Relaxed surfaces of MnFe3Co4 (Im-3m)

Miller indices refer to the conventional cell with roughly a = 5.7 Å. A slab's termination, or an adsorbate's site, needn't be the most stable one. Unless it was free, the lattice is the bulk crystal's, which may come from another functional.

A (110) slab (12 Co, 9 Fe and 3 Mn atoms, net moment 57.5 μB), relaxed in r2SCAN with the first 8 atoms held:
24
Lattice="4.9254 0 0 -1.6418 4.6437 0 0 0 24.3339" pbc="T T F"
Mn 0 0 11.162
Co 2.463 0 11.162
Co -0.821 2.322 11.162
Fe 1.642 2.322 11.162
Co 0.821 1.161 13.172
Fe 3.284 1.161 13.172
Fe 0 3.483 13.172
Co 2.463 3.483 13.172
Mn 1.642 2.322 7.081
Fe 0 0 7.219
Co 2.463 0 7.203
Co -0.821 2.322 7.203
Fe 3.276 1.166 9.138
Fe 0.008 3.477 9.138
Co 0.825 1.167 9.156
Co 2.458 3.477 9.156
Fe 0 0 15.199
Co 2.463 0 15.18
Co -0.821 2.322 15.18
Mn 1.642 2.322 15.201
Fe 3.275 1.167 17.146
Fe 0.009 3.477 17.146
Co 0.807 1.141 17.173
Co 2.477 3.503 17.173

A (211) slab (20 Co, 15 Fe and 5 Mn atoms, net moment 97.7 μB), relaxed in r2SCAN with the first 16 atoms held:
40
Lattice="4.9254 0 0 0 8.0432 0 0 0 24.7284" pbc="T T F"
Co 0.821 2.011 10.623
Fe 3.284 2.011 10.623
Co 0.821 6.032 10.623
Fe 3.284 6.032 10.623
Mn 1.642 0 11.784
Co 4.105 0 11.784
Fe 1.642 4.022 11.784
Co 4.105 4.022 11.784
Fe 0 2.011 12.945
Co 2.463 2.011 12.945
Fe 0 6.032 12.945
Co 2.463 6.032 12.945
Co 0.821 0 14.106
Fe 3.284 0 14.106
Co 0.821 4.022 14.106
Mn 3.284 4.022 14.106
Mn 3.206 0 7.106
Co 0.809 4.022 7.222
Co 0.75 0 7.254
Fe 3.214 4.022 7.252
Fe 1.64 2.011 8.293
Co 4.108 2.018 8.286
Fe 1.64 6.032 8.293
Co 4.108 6.025 8.286
Co 2.466 0 9.455
Fe 4.917 0 9.45
Co 2.462 4.022 9.473
Mn 4.924 4.022 9.456
Fe 1.638 2.008 15.27
Co 4.107 1.996 15.263
Fe 1.638 6.035 15.27
Co 4.107 6.047 15.263
Fe 4.91 4.022 16.424
Mn 0.018 0 16.5
Co 2.476 0 16.453
Co 2.459 4.022 16.472
Fe 3.363 2.021 17.488
Co 0.892 2.104 17.485
Co 0.892 5.939 17.485
Fe 3.363 6.023 17.488

A (100) slab (16 Co, 12 Fe and 4 Mn atoms, net moment 78.3 μB), relaxed in r2SCAN with the first 16 atoms held:
32
Lattice="5.6874 0 0 0 5.6874 0 0 0 24.2329" pbc="T T F"
Fe 0 0 9.984
Fe 2.844 0 9.984
Fe 0 2.844 9.984
Mn 2.844 2.844 9.984
Co 1.422 1.422 11.406
Co 4.266 1.422 11.406
Co 1.422 4.266 11.406
Co 4.266 4.266 11.406
Mn 0 0 12.827
Fe 2.844 0 12.827
Fe 0 2.844 12.827
Fe 2.844 2.844 12.827
Co 1.422 1.422 14.249
Co 4.266 1.422 14.249
Co 1.422 4.266 14.249
Co 4.266 4.266 14.249
Mn 0 0 7
Fe 2.844 2.844 7.134
Fe 2.844 0 7.236
Fe 0 2.844 7.236
Co 1.416 1.416 8.516
Co 4.271 1.416 8.516
Co 1.416 4.271 8.516
Co 4.271 4.271 8.516
Fe 0 0 15.66
Fe 2.844 0 15.713
Fe 0 2.844 15.713
Mn 2.844 2.844 15.75
Co 1.339 1.339 17.035
Co 4.348 1.339 17.035
Co 1.339 4.348 17.035
Co 4.348 4.348 17.035

A (310) slab (24 Co, 18 Fe and 6 Mn atoms, net moment 118.1 μB), relaxed in r2SCAN with the first 16 atoms held:
48
Lattice="5.6874 0 0 -2.8437 8.9925 0 0 0 24.1718" pbc="T T F"
Co 1.422 1.799 10.737
Co 4.266 1.799 10.737
Fe 0 6.295 10.737
Fe 2.844 6.295 10.737
Fe 0 0 11.636
Mn 2.844 0 11.636
Co -1.422 4.496 11.636
Co 1.422 4.496 11.636
Fe 0 2.698 12.536
Fe 2.844 2.698 12.536
Co -1.422 7.194 12.536
Co 1.422 7.194 12.536
Co 1.422 0.899 13.435
Co 4.266 0.899 13.435
Fe 0 5.396 13.435
Mn 2.844 5.396 13.435
Co 1.538 0.21 7.222
Co 4.149 0.21 7.222
Fe 2.844 4.43 7.241
Fe 0 4.466 7.244
Mn 2.844 7.254 7.884
Co 1.425 2.696 8.037
Co 4.262 2.696 8.037
Fe 0 7.252 8.059
Fe 0 0.9 8.935
Co -1.426 5.425 8.9
Co 1.426 5.425 8.9
Fe 2.844 0.92 8.979
Mn 0 3.596 9.825
Fe 2.844 3.591 9.833
Co -1.432 8.079 9.819
Co 1.432 8.079 9.819
Co 1.419 3.599 14.326
Co 4.269 3.599 14.326
Fe 2.844 8.104 14.341
Fe 0 8.098 14.36
Fe 2.844 1.8 15.248
Mn 0 1.784 15.25
Co -1.413 6.275 15.263
Co 1.413 6.275 15.263
Fe 0 4.428 16.12
Fe 2.844 4.464 16.12
Co -1.387 8.991 16.117
Co 1.387 8.991 16.117
Co 1.464 2.683 16.945
Co 4.223 2.683 16.945
Fe 2.844 7.236 16.894
Mn 0 7.14 17.119
